Relaxed crystal structures

Be2PbSiAs4 (I-4), relaxed in r2SCAN:
{"group": "I-4", "cell": {"a": 5.512, "c": 11.087}, "sites": [["Be", "2a", 0, 0, 0], ["Be", "2c", 0, 0.5, 0.25], ["Pb", "2b", 0, 0, 0.5], ["Si", "2d", 0, 0.5, 0.75], ["As", "8g", 0.2099, 0.2226, 0.1349]]}
